Relaxed structures from a DFT study of gaseous InEt; name: ethylindium

They can include metastable forms and fragments. An ion may have rearranged or come apart. Learned potentials proposed many of the starting structures.

The neutral form of InEt (2 C, 5 H and 1 In atoms, singlet), relaxed in ωB97X-D3(BJ):
8
pbc="F F F"
In 0.357 -1.216 2.104
C -0.613 0.403 -0.342
C 0.677 -0.302 0.099
H -1.456 -0.295 -0.401
H -0.906 1.19 0.364
H -0.53 0.879 -1.326
H 1.51 0.411 0.132
H 0.96 -1.071 -0.631

The cation of InEt (2 C, 5 H and 1 In atoms, charge +1, doublet), relaxed in ωB97X-D3(BJ):
8
pbc="F F F"
In 0.384 -1.272 2.149
C -0.637 0.41 -0.336
C 0.687 -0.224 -0.052
H -1.45 -0.316 -0.407
H -0.9 1.189 0.383
H -0.573 0.902 -1.317
H 1.526 0.426 0.195
H 0.962 -1.115 -0.616

The anion of InEt (2 C, 5 H and 1 In atoms, charge -1, doublet), relaxed in ωB97X-D3(BJ):
8
pbc="F F F"
In 0.446 -1.28 2.168
C -0.618 0.42 -0.379
C 0.64 -0.294 0.121
H -1.465 -0.274 -0.444
H -0.928 1.208 0.317
H -0.508 0.889 -1.371
H 1.485 0.408 0.176
H 0.947 -1.076 -0.588
